Relaxed structures: P-3m1 MgI2(01-11) on P4mm BaTiO3(100)

2 cells of MgI2(01-11) on 4 of BaTiO3(100), with [2-1-10] along [010]; the film is strained by +4.1% and −4.3% in the plane and +0.3% along its normal. The learned potential PET-MAD placed the film on the substrate, for up to three pairs of terminations. DFT then relaxed up to 6 Å on each side of the interface, with the rest of the substrate held and the rest of the film rigid, and the same atoms of each slab alone.

The interface (20 Ba, 24 I, 12 Mg, 60 O and 20 Ti atoms), relaxed in r2SCAN+rVV10:
136
Lattice="3.9762 0 0 0 16.1516 0 0 0 50.4" pbc="T T F"
O 1.981 1.968 6.606
O 1.981 6.006 6.606
O 1.981 10.044 6.606
O 1.981 14.082 6.606
Ba 0.01 0.02 6.651
Ba 0.01 4.058 6.651
Ba 0.01 8.096 6.651
Ba 0.01 12.134 6.651
O 3.968 1.98 8.516
Ti 2.004 2.074 8.499
O 1.986 3.969 8.509
O 3.968 6.018 8.516
Ti 2.004 6.112 8.499
O 1.986 8.007 8.509
O 3.968 10.056 8.516
Ti 2.004 10.15 8.499
O 1.986 12.045 8.509
O 3.968 14.093 8.516
Ti 2.004 14.188 8.499
O 1.986 16.083 8.509
O 1.986 1.972 10.546
O 1.986 6.01 10.546
O 1.986 10.048 10.546
O 1.986 14.086 10.546
Ba 0.004 0.014 10.556
Ba 0.004 4.052 10.556
Ba 0.004 8.089 10.556
Ba 0.004 12.127 10.556
O 0 1.974 12.516
Ti 1.988 2.087 12.516
O 1.988 3.953 12.516
O 0 6.012 12.516
Ti 1.988 6.125 12.516
O 1.988 7.991 12.516
O 0 10.05 12.516
Ti 1.988 10.163 12.516
O 1.988 12.029 12.516
O 0 14.088 12.516
Ti 1.988 14.201 12.516
O 1.988 16.067 12.516
Ba 0 0.013 14.504
O 1.988 1.974 14.504
Ba 0 4.051 14.504
O 1.988 6.012 14.504
Ba 0 8.088 14.504
O 1.988 10.05 14.504
Ba 0 12.126 14.504
O 1.988 14.088 14.504
O 0 1.974 16.492
Ti 1.988 2.087 16.492
O 1.988 3.953 16.492
O 0 6.012 16.492
Ti 1.988 6.125 16.492
O 1.988 7.991 16.492
O 0 10.05 16.492
Ti 1.988 10.163 16.492
O 1.988 12.029 16.492
O 0 14.088 16.492
Ti 1.988 14.201 16.492
O 1.988 16.067 16.492
Ba 0 0.013 18.481
O 1.988 1.974 18.481
Ba 0 4.051 18.481
O 1.988 6.012 18.481
Ba 0 8.088 18.481
O 1.988 10.05 18.481
Ba 0 12.126 18.481
O 1.988 14.088 18.481
O 3.971 1.967 20.466
Ti 2.03 2.087 20.465
O 1.996 3.941 20.459
O 0.031 6.023 20.465
Ti 1.937 6.142 20.473
O 1.98 7.991 20.471
O 3.929 10.043 20.469
Ti 2.031 10.164 20.466
O 1.97 12.019 20.459
O 3.94 14.099 20.465
Ti 2.04 14.217 20.473
O 1.982 16.067 20.471
Ba 0.005 4.051 22.414
O 2.016 5.993 22.449
Ba 0.005 12.129 22.415
O 1.959 14.07 22.45
Ba 0.026 0.022 22.481
O 2.03 1.98 22.457
Ba 3.953 8.095 22.483
O 1.931 10.056 22.456
O 1.956 7.99 24.348
O 2.02 16.067 24.349
Ti 1.931 2.048 24.435
Ti 1.918 6.202 24.433
Ti 2.042 10.124 24.434
O 3.856 10.214 24.448
Ti 2.06 14.28 24.433
O 0.115 2.139 24.451
O 0.066 5.836 24.463
O 3.911 13.913 24.464
O 2.079 3.921 24.561
O 1.895 11.997 24.561
Mg 3.923 4.076 25.724
Mg 0.053 12.154 25.726
I 2.326 1.894 27.182
I 2.061 5.872 27.186
I 1.637 9.969 27.18
I 1.918 13.948 27.186
I 0.782 3.991 30.325
I 3.195 12.066 30.325
Mg 2.802 2.089 30.774
I 3.094 8.037 30.803
Mg 1.175 10.164 30.774
I 0.883 16.113 30.803
I 2.983 2.277 33.605
I 0.995 10.352 33.605
Mg 0.994 0.207 33.874
Mg 2.982 8.283 33.874
I 0.993 6.213 34.142
I 2.981 14.289 34.142
I 0.995 0.538 36.802
I 2.983 8.613 36.802
Mg 0.994 6.544 37.071
Mg 2.982 14.62 37.071
I 2.981 4.474 37.339
I 0.993 12.55 37.339
I 0.996 6.841 40.019
I 2.984 14.917 40.019
Mg 2.983 4.781 40.269
Mg 0.995 12.856 40.269
I 0.995 2.664 40.371
I 2.983 10.74 40.371
Mg 0.995 2.822 43.202
I 2.982 4.985 43.192
Mg 2.983 10.898 43.202
I 0.994 13.061 43.192
I 2.986 1.063 43.988
I 0.998 9.139 43.988

The strained slab of P-3m1 MgI2(01-11) alone (24 I and 12 Mg atoms), relaxed in r2SCAN+rVV10:
36
Lattice="3.9762 0 0 0 16.1516 0 0 0 30.24" pbc="T T F"
I 2.984 5.718 6.599
I 0.996 13.793 6.599
I 2.987 1.797 7.407
Mg 0.995 3.96 7.39
I 0.999 9.873 7.407
Mg 2.983 12.036 7.39
I 1 4.106 10.222
I 2.988 12.182 10.222
Mg 2.986 1.993 10.326
Mg 0.998 10.069 10.326
I 2.987 8.006 10.582
I 0.999 16.082 10.582
I 2.988 2.293 13.258
I 1 10.369 13.258
Mg 1 0.224 13.527
Mg 2.988 8.3 13.527
I 0.999 6.23 13.795
I 2.987 14.306 13.795
I 1 0.554 16.455
I 2.988 8.63 16.455
Mg 1 6.561 16.724
Mg 2.988 14.637 16.724
I 2.987 4.491 16.992
I 0.999 12.567 16.992
I 1.002 6.858 19.672
I 2.99 14.934 19.672
Mg 2.988 4.797 19.922
Mg 1 12.873 19.922
I 1.001 2.681 20.025
I 2.989 10.756 20.025
I 2.987 5.002 22.845
I 0.999 13.078 22.845
Mg 1.001 2.839 22.856
Mg 2.989 10.915 22.856
I 2.992 1.08 23.641
I 1.004 9.155 23.641

The interface (20 Ba, 24 I, 12 Mg, 60 O and 20 Ti atoms), relaxed in r2SCAN+rVV10:
136
Lattice="3.9762 0 0 0 16.1516 0 0 0 51.2" pbc="T T F"
O 0.096 1.929 6.563
O 2.035 3.887 6.585
O 0.096 5.967 6.563
O 2.035 7.925 6.585
O 0.096 10.005 6.563
O 2.035 11.963 6.585
O 0.096 14.043 6.563
O 2.035 16.001 6.585
Ti 1.912 2.096 6.695
Ti 1.912 6.134 6.695
Ti 1.912 10.172 6.695
Ti 1.912 14.21 6.695
Ba 3.957 0.009 8.496
Ba 3.957 4.047 8.496
Ba 3.957 8.084 8.496
Ba 3.957 12.122 8.496
O 2.011 1.966 8.576
O 2.011 6.004 8.576
O 2.011 10.042 8.576
O 2.011 14.08 8.576
O 0.048 1.962 10.563
Ti 1.919 2.101 10.581
O 2.007 3.935 10.566
O 0.048 6 10.563
Ti 1.919 6.139 10.581
O 2.007 7.973 10.566
O 0.048 10.038 10.563
Ti 1.919 10.177 10.581
O 2.007 12.011 10.566
O 0.048 14.076 10.563
Ti 1.919 14.215 10.581
O 2.007 16.049 10.566
Ba 0 0.013 12.549
O 1.988 1.974 12.549
Ba 0 4.051 12.549
O 1.988 6.012 12.549
Ba 0 8.088 12.549
O 1.988 10.05 12.549
Ba 0 12.126 12.549
O 1.988 14.088 12.549
O 0 1.974 14.537
Ti 1.988 2.087 14.537
O 1.988 3.953 14.537
O 0 6.012 14.537
Ti 1.988 6.125 14.537
O 1.988 7.991 14.537
O 0 10.05 14.537
Ti 1.988 10.163 14.537
O 1.988 12.029 14.537
O 0 14.088 14.537
Ti 1.988 14.201 14.537
O 1.988 16.067 14.537
Ba 0 0.013 16.525
O 1.988 1.974 16.525
Ba 0 4.051 16.525
O 1.988 6.012 16.525
Ba 0 8.088 16.525
O 1.988 10.05 16.525
Ba 0 12.126 16.525
O 1.988 14.088 16.525
O 0 1.974 18.513
Ti 1.988 2.087 18.513
O 1.988 3.953 18.513
O 0 6.012 18.513
Ti 1.988 6.125 18.513
O 1.988 7.991 18.513
O 0 10.05 18.513
Ti 1.988 10.163 18.513
O 1.988 12.029 18.513
O 0 14.088 18.513
Ti 1.988 14.201 18.513
O 1.988 16.067 18.513
Ba 3.975 4.112 20.507
O 1.988 5.981 20.47
Ba 0.001 8.1 20.486
O 1.988 10.053 20.48
Ba 0 12.107 20.481
O 1.989 14.114 20.469
Ba 3.975 16.083 20.499
O 1.989 1.977 20.566
Ti 1.978 2.024 22.418
O 0.001 6.024 22.492
O 1.989 8.025 22.515
O 0.001 10.075 22.523
O 1.989 12.072 22.505
O 0.002 14.094 22.493
O 0.009 1.964 22.622
O 1.992 3.889 22.572
Ti 1.989 6.139 22.563
Ti 1.989 10.15 22.558
Ti 1.987 14.131 22.561
O 1.992 16.135 22.558
O 1.989 6.027 24.39
Ba 0.001 8.077 24.45
O 1.989 10.08 24.421
O 1.99 14.051 24.392
Ba 0 16.122 24.432
Ba 0 4.037 24.457
Ba 0.001 12.132 24.466
O 1.991 1.983 25.001
Mg 1.991 1.881 26.919
I 1.997 7.917 27.69
I 0.004 16.099 27.82
I 0.006 3.916 27.98
I 1.998 11.917 28.086
Mg 0.009 9.792 28.345
I 1.996 1.661 30.962
Mg 0.009 3.601 31.13
I 0.009 9.717 31.102
Mg 1.998 11.856 31.246
I 1.997 5.756 31.379
I 0.009 13.881 31.366
I 0.009 3.439 34.111
I 1.998 11.515 34.111
Mg 1.997 5.509 34.38
Mg 0.009 13.585 34.38
I 0.008 7.578 34.648
I 1.996 15.654 34.648
I 1.998 5.178 37.309
I 0.009 13.254 37.309
Mg 0.009 7.248 37.578
Mg 1.997 15.323 37.578
I 0.008 1.242 37.846
I 1.996 9.317 37.846
I 0.011 6.95 40.526
I 1.999 15.026 40.526
Mg 0.009 0.935 40.776
Mg 1.998 9.011 40.776
I 1.998 3.052 40.878
I 0.01 11.128 40.878
I 0.008 0.731 43.698
Mg 1.998 2.894 43.709
I 1.996 8.806 43.698
Mg 0.01 10.97 43.709
I 0.013 4.653 44.495
I 2.001 12.729 44.495
